Relaxed point defects in YF3 (Pnma)

Each is one defect in a periodic cell, named by the atoms that it adds and removes. Nearby atoms may have rearranged, and its site needn't be the most stable one. Unless it was free, the lattice is the bulk crystal's, which may come from another functional.

One interstitial O atom (F72OY24, charge -2), loosely relaxed in r2SCAN:
97
Lattice="6.3779 -6.8623 4.3746 -6.3779 -6.8623 -4.3746 6.3779 0 -8.7491" pbc="T T T"
F 1.962 -6.55 -11.45
Y 2.292 -8.617 -10.657
F 3.869 -3.233 -10.23
F 0.998 -7.364 -9.243
F 2.926 -5.353 -9.155
Y 5.507 -8.624 -9.072
Y 5.364 -1.752 -8.988
Y 0.747 -5.202 -8.472
F 3.298 -8.618 -8.393
F 5.309 -10.757 -8.258
F 5.279 -6.479 -8.258
F -1.118 -6.49 -8.188
F 5.266 -3.919 -8.228
F 8.394 -6.425 -7.18
F 2.13 -3.93 -7.181
F 8.442 -3.862 -7.164
F 8.278 -10.791 -7.084
F 2.089 -10.734 -7.122
F 2.073 -6.503 -7.068
F 6.444 -8.607 -7.001
Y 4.003 -12.038 -6.875
F 0.134 -8.644 -6.949
Y 3.96 -5.207 -6.883
F 6.47 -1.777 -6.949
Y -2.377 -5.177 -6.597
Y 2.326 -8.627 -6.304
Y 8.624 -8.636 -6.341
Y 2.296 -1.76 -6.277
F -0.14 -5.269 -6.155
F 6.161 -5.176 -6.19
F 6.091 -12.066 -6.08
F 4.208 -7.342 -6.054
F 4.207 -9.896 -6.05
F -2.074 -7.389 -6.014
F 4.191 -3.06 -6.046
F 4.191 -0.479 -6.048
F 10.218 -7.139 -5.782
F 0.979 -3.187 -5.141
F 7.358 -7.318 -4.983
F 2.938 -12.03 -4.907
F 1.053 -9.903 -4.899
F 7.346 -9.902 -4.927
F 1.069 -7.363 -4.884
F 7.383 -3.045 -4.926
F 3.022 -5.215 -4.797
F 9.338 -5.004 -4.814
O -3.345 -5.212 -4.678
Y 5.497 -1.746 -4.66
Y -0.817 -8.633 -4.628
Y 5.497 -8.64 -4.643
Y 0.847 -12.051 -4.112
Y 0.83 -5.191 -4.081
Y 7.176 -5.183 -4.134
F -3.069 -8.628 -3.977
F 3.318 -8.608 -3.98
F 3.403 -1.784 -3.974
F -1.066 -10.759 -3.85
F 9.616 -8.647 -3.901
F 5.29 -6.477 -3.854
F 5.286 -3.91 -3.87
F 5.261 -10.758 -3.787
F -1.019 -6.507 -3.848
F 11.691 -6.464 -3.843
F -1.034 -3.907 -3.809
F 0.99 -1.768 -3.287
F 8.528 -6.463 -2.851
F 2.194 -13.292 -2.748
F 2.156 -10.735 -2.736
F 6.55 -8.601 -2.691
F 2.15 -6.496 -2.716
F 2.187 -3.961 -2.714
F 0.133 -8.628 -2.578
Y -2.507 -5.21 -2.602
Y 4.035 -5.205 -2.461
F -0.183 -12.043 -1.865
Y 2.373 -8.619 -1.892
Y 2.433 -1.762 -1.853
F -0.169 -5.212 -1.844
F 6.223 -5.124 -1.835
F -2.176 -9.895 -1.707
F -2.189 -7.352 -1.72
F 4.278 -9.838 -1.617
F 4.256 -7.317 -1.628
F 4.283 -3.077 -1.636
F 7.341 -7.19 -0.768
F 0.933 -0.539 -0.658
F 1.013 -9.874 -0.58
F 1.004 -7.323 -0.575
F 0.931 -3.029 -0.639
F 3.02 -5.164 -0.4
Y 5.565 -8.606 -0.159
Y 0.9 -12.08 0.121
Y 0.763 -5.162 0.194
F 3.219 -8.61 0.359
F 5.28 -6.432 0.537
Y 3.941 -5.175 1.885
F 5.356 -8.567 1.999

One interstitial O atom (F72OY24), loosely relaxed in r2SCAN:
97
Lattice="6.3779 -6.8623 4.3746 -6.3779 -6.8623 -4.3746 6.3779 0 -8.7491" pbc="T T T"
F 2.173 -6.407 -11.461
Y 2.357 -8.572 -10.659
F 1.077 -7.283 -9.276
F 3.071 -5.15 -9.089
Y 5.549 -8.58 -9.015
Y 5.525 -1.732 -9.006
Y 0.876 -5.148 -8.459
F 3.336 -8.577 -8.35
F 5.239 -10.706 -8.189
F -1.024 -6.43 -8.232
F 5.343 -6.433 -8.216
F 5.333 -3.873 -8.217
F 8.505 -10.763 -7.052
F 2.112 -10.718 -7.084
F 2.157 -6.43 -7.074
F 8.528 -6.439 -7.086
F 2.162 -3.869 -7.075
F 8.523 -3.858 -7.075
F 0.158 -8.58 -6.943
F 6.518 -8.604 -6.939
F 6.513 -1.694 -6.928
Y 3.961 -12.004 -6.806
Y 4.048 -5.152 -6.819
Y 2.361 -8.575 -6.282
Y 8.729 -8.591 -6.297
Y 2.367 -1.72 -6.287
F 6.205 -12.017 -6.163
F -0.095 -5.137 -6.198
F 6.255 -5.145 -6.175
F 4.228 -9.861 -6.009
F -2.09 -7.277 -6.027
F 4.265 -7.295 -6.027
F 4.269 -2.997 -6.036
F 4.222 -0.422 -5.997
F -3.81 -5.628 -5.072
F 1.07 -9.86 -4.877
F 7.449 -9.867 -4.895
F 1.084 -7.297 -4.908
F 7.431 -7.295 -4.918
F 1.087 -2.991 -4.908
F 7.435 -2.994 -4.902
F 3.038 -11.978 -4.764
F 9.406 -5.141 -4.762
F 3.076 -5.145 -4.749
Y -0.813 -8.575 -4.625
Y 5.547 -8.576 -4.632
O -2.648 -4.79 -4.624
Y 5.551 -1.717 -4.635
Y 0.836 -12.005 -4.082
Y 0.88 -5.152 -4.104
Y 7.213 -5.147 -4.104
F 3.333 -8.562 -3.981
F 9.701 -8.585 -3.981
F -3.045 -8.546 -3.985
F 3.356 -1.748 -3.969
F 5.355 -10.745 -3.89
F -1.045 -10.724 -3.821
F 5.331 -6.426 -3.831
F 11.609 -6.438 -3.811
F 5.332 -3.864 -3.837
F -0.951 -3.826 -3.789
F -0.928 -6.485 -3.731
F 2.153 -13.364 -2.839
F 2.173 -10.741 -2.68
F 2.152 -6.432 -2.7
F 8.501 -6.43 -2.722
F 2.152 -3.858 -2.7
F 6.566 -8.574 -2.601
F 0.166 -1.715 -2.574
Y 4.082 -11.994 -2.518
F 0.174 -8.623 -2.538
Y -2.27 -5.152 -2.353
Y 4.038 -5.135 -2.431
Y 2.381 -8.588 -1.891
Y 2.36 -1.7 -1.898
F 4.346 -9.762 -1.775
F -0.087 -5.13 -1.751
F 6.237 -5.132 -1.777
F -0.168 -12.004 -1.732
F -2.134 -9.854 -1.656
F -2.127 -7.309 -1.632
F 4.257 -7.257 -1.626
F -2.134 -2.998 -1.649
F 4.253 -2.987 -1.635
F 7.423 -7.282 -0.57
F 1.045 -9.899 -0.474
F 1.076 -7.313 -0.508
F 1.068 -2.99 -0.505
F 0.96 -0.444 -0.499
F 3.065 -5.137 -0.361
Y 5.572 -8.562 -0.275
Y 0.861 -5.147 0.293
Y 0.679 -12.004 0.417
F 3.347 -8.61 0.372
F 5.343 -6.428 0.562
Y 4.035 -5.149 1.937
F 4.241 -7.31 2.719

One interstitial O atom (F72OY24, charge +2), loosely relaxed in r2SCAN:
97
Lattice="6.3779 -6.8623 4.3746 -6.3779 -6.8623 -4.3746 6.3779 0 -8.7491" pbc="T T T"
Y 2.348 -8.691 -10.473
F 1.074 -7.259 -9.311
F 3.042 -5.169 -9.147
Y 5.568 -8.545 -9.03
Y 5.499 -1.711 -8.949
Y 0.867 -5.136 -8.471
F 3.325 -8.603 -8.37
F 5.317 -6.411 -8.252
F 5.265 -10.689 -8.231
F -1.066 -6.467 -8.182
F 5.32 -3.871 -8.217
F 8.597 -10.852 -7.127
F 2.128 -10.722 -7.073
F 2.15 -6.441 -7.096
F 8.517 -6.435 -7.088
F 2.142 -3.878 -7.086
F 8.531 -3.836 -7.065
F 6.536 -8.584 -6.967
F 0.098 -8.556 -6.886
F 6.554 -1.716 -6.903
Y 3.991 -12.004 -6.832
Y 4.043 -5.146 -6.805
Y 2.397 -8.584 -6.281
Y 8.738 -8.594 -6.317
Y 2.341 -1.715 -6.31
F 6.288 -12.033 -6.232
F -0.166 -5.15 -6.214
F 6.255 -5.136 -6.172
F 4.271 -7.303 -6.058
F 4.26 -9.865 -6.044
F 4.242 -2.985 -6.034
F 4.237 -0.424 -6.024
F -2.192 -7.183 -5.805
F 1.119 -9.896 -4.888
F 7.466 -9.878 -4.94
F 1.13 -7.325 -4.905
F 7.448 -7.299 -4.905
F 1.063 -2.994 -4.903
F -3.33 -5.192 -4.814
F 3.074 -5.148 -4.767
F 9.394 -5.117 -4.763
F 7.394 -3.006 -4.813
F 3.062 -11.986 -4.746
Y 5.571 -8.556 -4.669
Y -0.69 -8.641 -4.639
Y 5.513 -1.726 -4.647
O -3.194 -6.87 -4.364
Y 0.882 -5.151 -4.166
Y 0.818 -12.043 -4.091
Y 7.189 -5.173 -4.07
F 3.365 -8.605 -3.985
F 9.684 -8.578 -3.978
F 3.341 -1.695 -3.972
F -1.056 -10.726 -3.88
F 5.365 -10.721 -3.925
F -3.058 -8.533 -3.934
F -1.066 -3.914 -3.865
F 5.312 -6.427 -3.839
F 11.633 -6.397 -3.839
F 5.293 -3.848 -3.805
F -0.881 -6.474 -3.736
F -4.184 -6.555 -2.948
F 2.191 -13.29 -2.713
F 2.108 -10.732 -2.684
F 2.149 -6.421 -2.725
F 8.495 -6.422 -2.687
F 2.131 -3.876 -2.737
Y 4.034 -11.904 -2.634
F 0.164 -8.621 -2.556
F 6.509 -8.591 -2.574
F 0.074 -1.782 -2.625
Y 4.025 -5.132 -2.427
Y -2.186 -5.103 -2.307
Y 2.194 -1.756 -2.064
Y 2.36 -8.548 -1.918
F -0.159 -11.961 -1.815
F 6.229 -5.139 -1.78
F -2.101 -9.855 -1.688
F 4.231 -9.888 -1.678
F -2.192 -7.298 -1.658
F 4.243 -7.291 -1.655
F -0.066 -5.083 -1.746
F -2.124 -2.985 -1.63
F 4.165 -2.88 -1.613
F 0.881 -0.388 -0.636
F 1.062 -9.857 -0.491
F 1.062 -7.279 -0.534
F 7.442 -7.313 -0.497
F 1.07 -2.949 -0.504
F 3.057 -5.121 -0.36
Y 5.528 -8.592 -0.303
Y 0.696 -11.94 0.264
Y 0.858 -5.133 0.309
F 3.328 -8.605 0.368
F 5.323 -6.444 0.54
Y 4.024 -5.179 1.921
F 4.235 -7.304 2.731

One interstitial O atom (F72OY24, charge -1, atomic moments summing to 0.9 μB), loosely relaxed in r2SCAN:
97
Lattice="6.3779 -6.8623 4.3746 -6.3779 -6.8623 -4.3746 6.3779 0 -8.7491" pbc="T T T"
F 2.196 -6.418 -11.474
Y 2.349 -8.563 -10.664
F 1.057 -7.277 -9.277
F 3.036 -5.162 -9.083
Y 5.556 -8.592 -9.026
Y 5.513 -1.742 -8.994
F 3.333 -8.57 -8.361
Y 0.81 -5.148 -8.442
F 5.266 -10.711 -8.206
F 5.333 -6.452 -8.202
F -1.058 -6.44 -8.167
F 5.313 -3.886 -8.218
F 2.126 -10.706 -7.13
F 2.133 -6.438 -7.069
F 8.52 -6.441 -7.078
F 2.148 -3.87 -7.083
F 8.512 -3.855 -7.075
F 8.473 -10.756 -7.031
F 0.156 -8.578 -6.943
F 6.511 -8.603 -6.949
F 6.489 -1.718 -6.906
Y 3.986 -12.001 -6.823
Y 4.021 -5.158 -6.841
Y 2.362 -8.583 -6.289
Y 8.709 -8.605 -6.301
Y 2.367 -1.715 -6.294
F -0.078 -5.127 -6.156
F 6.238 -5.144 -6.179
F 6.193 -12.032 -6.146
F 4.237 -9.852 -6.025
F -2.096 -7.3 -5.966
F 4.254 -7.294 -6.026
F 4.26 -3 -6.048
F 4.219 -0.422 -5.993
F 2.967 -11.949 -4.881
F 1.058 -9.861 -4.909
F 7.414 -9.871 -4.89
F 1.101 -7.312 -4.905
F 7.411 -7.3 -4.932
F 1.12 -2.972 -4.929
F 7.43 -2.989 -4.904
F 3.09 -5.145 -4.753
F 9.403 -5.14 -4.784
Y -0.806 -8.584 -4.61
Y 5.528 -8.596 -4.614
Y 5.536 -1.705 -4.624
O -2.452 -4.645 -4.512
Y 0.867 -12.013 -4.087
Y 0.91 -5.149 -4.099
Y 7.208 -5.147 -4.114
F -3.043 -8.583 -3.97
F 9.68 -8.591 -3.987
F 3.324 -8.543 -3.99
F 3.371 -1.793 -3.961
F 5.304 -10.753 -3.846
F -1.036 -10.728 -3.827
F 5.33 -6.429 -3.826
F 11.618 -6.447 -3.82
F 5.335 -3.862 -3.839
F -0.875 -6.504 -3.715
F -0.712 -3.729 -3.582
F 2.228 -13.432 -3.001
F 2.191 -10.683 -2.757
F 8.516 -6.436 -2.766
F 2.168 -6.431 -2.693
F 2.166 -3.854 -2.694
F 6.579 -8.581 -2.624
F 0.193 -1.606 -2.563
F 0.182 -8.63 -2.535
Y -2.257 -5.141 -2.385
Y 4.052 -5.124 -2.425
Y 4.025 -11.99 -2.303
Y 2.393 -8.585 -1.881
Y 2.357 -1.671 -1.873
F -0.197 -12.021 -1.76
F 4.367 -9.699 -1.777
F 6.255 -5.121 -1.792
F -2.141 -9.861 -1.66
F -0.091 -5.21 -1.693
F -2.122 -7.323 -1.641
F 4.266 -7.236 -1.615
F -2.153 -2.992 -1.638
F 4.259 -2.99 -1.627
F 2.321 -12.463 -0.935
F 7.388 -7.276 -0.629
F 1.059 -9.883 -0.493
F 1.085 -7.319 -0.495
F 1.039 -3.036 -0.534
F 3.064 -5.137 -0.353
F 0.951 -0.556 -0.414
Y 5.583 -8.565 -0.244
Y 0.851 -5.157 0.307
Y 0.748 -12.032 0.365
F 3.353 -8.587 0.386
F 5.34 -6.422 0.546
Y 4.033 -5.153 1.923
F 4.227 -7.316 2.719

One interstitial O atom (F72OY24, charge +1, atomic moments summing to 0.9 μB), loosely relaxed in r2SCAN:
97
Lattice="6.3779 -6.8623 4.3746 -6.3779 -6.8623 -4.3746 6.3779 0 -8.7491" pbc="T T T"
F 2.243 -6.378 -11.474
Y 2.372 -8.574 -10.663
F 1.098 -7.272 -9.28
Y 5.555 -8.586 -8.994
F 3.056 -5.153 -9
Y 5.55 -1.707 -8.993
Y 0.863 -5.147 -8.427
F 3.335 -8.574 -8.339
F -1.024 -6.435 -8.29
F 5.257 -10.713 -8.187
F 5.341 -6.418 -8.226
F 5.335 -3.885 -8.237
F 8.616 -10.773 -7.121
F 2.101 -10.721 -7.075
F 8.538 -6.431 -7.071
F 8.541 -3.855 -7.08
F 2.135 -6.423 -7.023
F 2.143 -3.87 -7.034
F 0.137 -8.565 -6.946
F 6.532 -8.609 -6.93
F 6.531 -1.688 -6.929
Y 3.959 -12.009 -6.833
Y 4.058 -5.15 -6.785
Y 2.35 -8.573 -6.277
Y 8.749 -8.574 -6.29
Y 2.354 -1.717 -6.284
F 6.233 -12.006 -6.171
F -0.141 -5.145 -6.221
F 6.266 -5.143 -6.181
F -2.126 -7.249 -6.053
F 4.223 -9.867 -6.022
F 4.264 -7.3 -6.037
F 4.271 -2.996 -6.048
F 4.222 -0.428 -6.022
F -3.699 -5.425 -5.105
F 1.045 -9.86 -4.895
F 7.475 -9.889 -4.912
F -5.352 -7.265 -4.865
F 1.023 -7.291 -4.882
F 7.443 -7.302 -4.905
F 1.049 -2.996 -4.893
F 7.446 -2.994 -4.905
F 3.041 -12.001 -4.778
Y -0.842 -8.594 -4.657
Y 5.557 -8.565 -4.659
F 3.08 -5.144 -4.737
F 9.417 -5.142 -4.738
Y 5.558 -1.73 -4.661
O -2.406 -4.933 -4.553
Y 0.801 -12.008 -4.098
Y 0.899 -5.149 -4.126
Y 7.206 -5.148 -4.102
F 3.338 -8.581 -3.983
F 9.709 -8.581 -3.972
F -3.036 -8.546 -3.992
F 3.344 -1.729 -3.99
F 5.35 -10.718 -3.901
F -1.061 -10.722 -3.826
F -1.068 -6.41 -3.775
F 5.33 -6.43 -3.843
F 11.632 -6.435 -3.811
F 5.329 -3.864 -3.845
F -0.978 -3.843 -3.744
F 2.127 -13.333 -2.807
Y 4.05 -12.021 -2.687
F 2.142 -10.735 -2.741
F 2.145 -6.434 -2.72
F 8.484 -6.43 -2.709
F 2.143 -3.863 -2.716
F 0.138 -8.569 -2.567
F 6.509 -8.603 -2.576
F 0.144 -1.706 -2.571
Y 4.032 -5.15 -2.441
Y -2.243 -5.15 -2.134
Y 2.339 -8.581 -1.925
Y 2.339 -1.712 -1.924
F -0.051 -5.165 -1.765
F 6.218 -5.14 -1.784
F -0.157 -12.01 -1.732
F 4.228 -9.909 -1.651
F 4.238 -7.314 -1.661
F 4.237 -2.987 -1.658
F -2.126 -9.855 -1.64
F -2.113 -7.314 -1.604
F -2.119 -2.983 -1.609
F 7.414 -7.286 -0.555
F 1.053 -9.91 -0.498
F 1.079 -7.323 -0.499
F 1.066 -2.983 -0.51
F 3.062 -5.149 -0.382
Y 5.551 -8.545 -0.282
Y 0.887 -5.149 0.299
Y 0.69 -12.007 0.432
F 3.358 -8.602 0.398
F 5.318 -6.425 0.544
Y 4.043 -5.147 1.953
F 4.253 -7.3 2.736
